Relaxed structures from a DFT study of interstitial Cl in amorphous InGaZnO4 of low density (5.53 g/cm³)

They can include metastable forms and reference structures, such as a clean host or a free molecule. Learned potentials proposed many of the starting structures, and made any amorphous part.

A periodic cell (ClGa24In24O96Zn24, charge -1), relaxed in r2SCAN:
169
Lattice="13.1285 0 0 0 13.1285 0 0 0 13.1285" pbc="T T T"
O 2.603 2.145 0.037
O 7.64 0.189 0.137
Zn 6.141 3.603 0.128
O 1.518 12.081 0.111
O 11.195 11.653 0.348
O 1.423 7.536 0.353
Zn 13.12 10.739 0.362
O 0.453 4.316 0.487
In 5.515 9.955 0.51
O 3.146 5.203 0.58
Ga 5.956 0.444 0.743
In 10.049 6.549 0.727
O 6.03 8.024 0.739
Zn 1.238 0.88 0.814
O 3.406 9.747 0.761
Zn 9.854 10.114 0.815
O 12.586 1.488 0.866
Zn 0.307 6.126 1.136
O 5.174 11.928 1.087
O 5.926 5.224 1.182
O 10.65 8.529 1.24
O 8.007 10.647 1.189
Zn 9.319 2.987 1.278
O 10.67 4.494 1.307
In 3.145 11.713 1.535
Ga 2.119 8.692 1.575
Zn 3.829 1.93 1.885
Ga 4.249 5.113 2.047
O 0.541 9.763 2.002
O 2.524 0.468 2.259
O 8.767 6.479 2.338
O 5.683 1.241 2.379
In 6.708 6.957 2.439
Zn 12.121 8.572 2.376
Zn 11.811 1.816 2.707
O 9.865 2.197 2.902
O 3.845 3.536 2.908
O 12.679 6.572 2.881
Zn 11.514 4.798 3.159
O 4.677 6.494 3.202
In 7.757 10.785 3.244
O 2.304 8.059 3.261
O 12.737 3.342 3.394
O 3.145 10.857 3.419
O 7.227 8.809 3.49
Cl 12.348 12.871 3.451
O 5.935 11.616 3.861
Zn 1.616 0.118 3.997
Ga 6.016 0.36 3.957
Zn 1.446 10.114 4.048
O 11.116 8.233 4.182
In 9.357 6.927 4.268
Ga 3.657 7.544 4.329
O 7.795 0.418 4.41
Ga 8.969 1.87 4.448
O 7.207 6.364 4.496
Ga 12.743 7.331 4.607
O 9.31 10.999 4.557
Ga 4.47 10.762 4.664
O 1.816 1.805 4.831
O 10.587 5.345 4.803
Ga 0.611 3.178 4.904
O 4.649 1.017 4.988
In 3.622 2.967 4.952
O 4.71 8.937 5.005
O 0.574 8.808 5.118
O 1.431 11.775 5.183
O 8.048 3.226 5.324
O 2.002 4.353 5.337
Ga 6.984 4.787 5.298
Zn 10.296 9.569 5.329
In 6.746 8.519 5.507
O 5.271 4.246 5.637
Zn 9.061 12.501 5.702
O 10.006 1.067 5.765
O 13.088 6.221 6.027
O 3.179 6.838 6.026
O 8.834 8.154 5.97
O 12.506 3.254 6.27
O 4.389 11.55 6.319
Ga 1.71 5.758 6.436
O 7.009 10.415 6.604
Ga 4.233 0.389 6.691
In 11.41 5.012 6.744
Zn 0.349 9.467 6.835
O 11.449 9.89 6.825
Ga 1.272 12.32 6.905
In 11.56 1.601 7.017
O 7.718 5.158 6.993
O 3.946 2.42 7.171
O 12.676 12.947 7.225
Ga 8.312 3.417 7.25
Ga 5.235 3.711 7.41
O 6.316 7.689 7.413
O 2.636 0.185 7.607
O 10.067 3.412 7.654
Ga 5.734 11.358 7.665
Zn 11.353 11.671 7.744
O 9.34 11.918 7.675
O 10.551 6.668 7.837
In 4.411 7.044 7.756
In 8.343 6.961 7.79
O 5.65 0.087 7.882
Ga 8.354 10.307 7.869
O 1.324 10.744 7.892
O 6.745 2.84 8.022
O 1.685 5.696 8.314
O 4.681 5.096 8.486
In 11.163 8.626 8.497
O 0.153 8.471 8.611
Zn 2.747 1.85 8.673
O 0.981 2.499 8.765
O 3.062 8.221 8.78
O 9.028 8.85 8.767
Zn 2.949 10.221 8.86
O 11.974 4.801 8.965
O 11.294 1.241 9.061
Zn 6.001 1.526 9.216
Ga 1.488 7.345 9.172
O 4.764 10.722 9.171
O 7.248 11.009 9.177
O 11.607 10.618 9.399
Zn 8.414 12.608 9.397
In 0.742 4.301 9.742
Ga 10.711 5.949 9.749
O 8.794 6.109 9.731
In 10.698 3.077 9.77
Zn 0.354 10.216 9.797
In 0.025 1.135 10.095
O 4.301 2.379 10.121
Zn 6.075 9.559 10.064
O 8.667 2.808 10.241
O 6.931 0.386 10.439
In 4.332 4.601 10.479
O 11.064 7.641 10.495
O 2.021 10.671 10.565
Zn 5.442 12.151 10.589
O 6.752 7.973 10.711
O 1.975 0.738 10.764
O 0.9 6.891 10.863
In 8.818 8.04 10.944
O 12.6 2.976 11.031
O 2.328 4.299 11.145
O 9.378 12.559 11.107
In 8.336 4.644 11.32
O 10.494 4.685 11.256
O 4.173 6.569 11.271
In 11.042 11.134 11.305
O 6.199 4.681 11.489
Ga 2.257 12.18 11.489
O 12.363 12.867 11.456
Ga 3.696 1.502 11.695
In 8.437 1.434 11.786
Ga 12.593 7.777 11.77
O 6.162 10.673 11.777
O 4.037 12.779 11.751
O 12.659 9.64 11.873
O 9.369 9.861 11.888
Zn 2.557 6.711 12.201
In 6.033 6.701 12.273
In 7.996 11.474 12.322
O 8.436 6.535 12.459
O 10.325 1.802 12.787
In 11.783 3.653 12.826
O 5.186 1.907 12.949
Ga 11.499 0.369 12.992
O 8.036 3.238 13.034
Ga 2.078 3.913 12.97
O 11.958 6.548 12.956

A periodic cell (ClGa24In24O96Zn24, charge -1), relaxed in HSE06:
169
Lattice="13.1285 0 0 0 13.1285 0 0 0 13.1285" pbc="T T T"
O 7.612 0.186 0.107
Zn 6.153 3.605 0.126
O 1.546 12.079 0.096
Zn 0.015 10.739 0.344
O 11.231 11.658 0.332
O 1.437 7.511 0.374
In 5.424 9.932 0.442
O 0.434 4.309 0.47
O 3.136 5.171 0.592
In 10.043 6.563 0.729
O 6.037 8.045 0.729
O 3.363 9.754 0.75
Ga 5.948 0.421 0.751
Zn 1.249 0.875 0.803
Zn 9.924 10.132 0.826
O 12.591 1.45 0.888
Zn 0.294 6.118 1.13
O 5.161 11.897 1.067
O 5.923 5.238 1.179
O 10.677 8.518 1.223
O 8.121 10.704 1.229
Zn 9.332 2.983 1.27
O 10.662 4.509 1.297
In 3.142 11.715 1.549
Ga 2.099 8.686 1.582
Zn 3.855 1.929 1.878
Ga 4.252 5.107 2.045
O 0.536 9.758 1.992
O 2.537 0.469 2.249
O 8.76 6.524 2.334
O 5.694 1.2 2.389
In 6.699 6.973 2.438
Zn 12.122 8.559 2.387
Zn 11.809 1.81 2.709
O 9.859 2.205 2.912
O 3.875 3.53 2.917
O 12.685 6.571 2.889
Zn 11.521 4.796 3.162
O 4.665 6.504 3.185
In 7.761 10.762 3.244
O 2.322 8.103 3.276
O 12.732 3.337 3.411
O 3.162 10.864 3.42
O 7.197 8.809 3.503
Cl 12.338 12.873 3.488
O 5.96 11.615 3.868
Zn 1.609 0.126 3.994
Ga 6.028 0.357 3.977
Zn 1.46 10.099 4.056
O 11.098 8.215 4.183
In 9.344 6.906 4.271
Ga 3.665 7.548 4.33
O 7.794 0.444 4.448
Ga 8.973 1.882 4.46
O 7.202 6.345 4.474
Ga 12.719 7.321 4.618
O 9.288 10.989 4.575
Ga 4.49 10.759 4.657
O 1.825 1.815 4.819
O 10.59 5.351 4.809
Ga 0.614 3.178 4.911
O 4.665 1.026 5.002
In 3.626 2.963 4.953
O 4.715 8.936 5.014
O 0.549 8.799 5.117
O 1.432 11.771 5.171
O 8.052 3.242 5.327
O 2.007 4.343 5.35
Ga 6.971 4.788 5.301
Zn 10.284 9.554 5.328
In 6.745 8.516 5.517
O 5.266 4.241 5.647
Zn 9.059 12.511 5.702
O 10.013 1.078 5.772
O 13.084 6.201 6.019
O 3.178 6.831 6.02
O 8.819 8.127 5.96
O 12.505 3.246 6.275
O 4.405 11.556 6.306
Ga 1.707 5.754 6.432
O 6.999 10.394 6.633
Ga 4.232 0.385 6.69
In 11.408 5.005 6.745
Zn 0.329 9.464 6.834
O 11.429 9.873 6.835
Ga 1.265 12.305 6.893
In 11.576 1.588 7.005
O 7.713 5.172 6.986
O 3.951 2.419 7.182
Ga 8.309 3.437 7.244
O 12.665 12.929 7.197
Ga 5.226 3.716 7.418
O 6.305 7.665 7.402
O 2.623 0.188 7.574
O 10.058 3.433 7.656
In 4.405 7.035 7.742
Ga 5.723 11.353 7.665
Zn 11.347 11.658 7.747
O 9.334 11.917 7.683
O 10.548 6.667 7.837
In 8.341 6.962 7.789
O 5.626 0.079 7.902
Ga 8.348 10.316 7.886
O 1.326 10.736 7.882
O 6.746 2.861 8.021
O 1.663 5.701 8.307
O 4.664 5.099 8.493
In 11.154 8.624 8.504
O 0.14 8.468 8.609
Zn 2.742 1.834 8.666
O 0.991 2.505 8.787
O 3.059 8.198 8.771
O 9.021 8.847 8.759
Zn 2.949 10.2 8.866
O 11.328 1.271 9.044
O 11.973 4.807 8.966
Zn 6.002 1.542 9.208
Ga 1.477 7.345 9.165
O 4.77 10.703 9.164
O 7.249 11.017 9.191
O 11.599 10.614 9.408
Zn 8.417 12.607 9.418
In 10.701 3.086 9.749
In 0.741 4.302 9.729
Ga 10.7 5.952 9.734
O 8.787 6.114 9.728
Zn 0.351 10.208 9.795
In 0.028 1.16 10.117
O 4.305 2.405 10.148
Zn 6.095 9.564 10.07
O 8.692 2.804 10.258
O 6.945 0.414 10.426
In 4.334 4.618 10.489
O 11.054 7.637 10.486
O 2.02 10.675 10.557
Zn 5.478 12.159 10.576
O 1.975 0.726 10.742
O 6.766 7.983 10.74
O 0.902 6.926 10.863
O 12.591 2.995 11.029
In 8.824 8.038 10.951
O 2.316 4.349 11.14
O 9.371 12.547 11.134
O 10.486 4.687 11.234
In 8.339 4.638 11.313
O 4.192 6.564 11.303
In 11.041 11.138 11.305
O 12.346 12.884 11.439
O 6.208 4.689 11.489
Ga 2.277 12.181 11.475
Ga 3.698 1.506 11.698
O 4.052 12.791 11.717
In 8.453 1.427 11.79
Ga 12.577 7.776 11.76
O 6.18 10.681 11.785
O 12.656 9.635 11.863
O 9.379 9.858 11.886
Zn 2.546 6.694 12.192
In 6.05 6.699 12.281
In 8.013 11.454 12.368
O 8.453 6.527 12.451
O 10.333 1.807 12.796
In 11.761 3.707 12.796
O 11.947 6.541 12.94
Ga 11.509 0.376 12.987
O 5.147 1.906 13.011
O 8.038 3.229 13.024
Ga 2.06 3.912 12.955
O 2.575 2.148 13.125
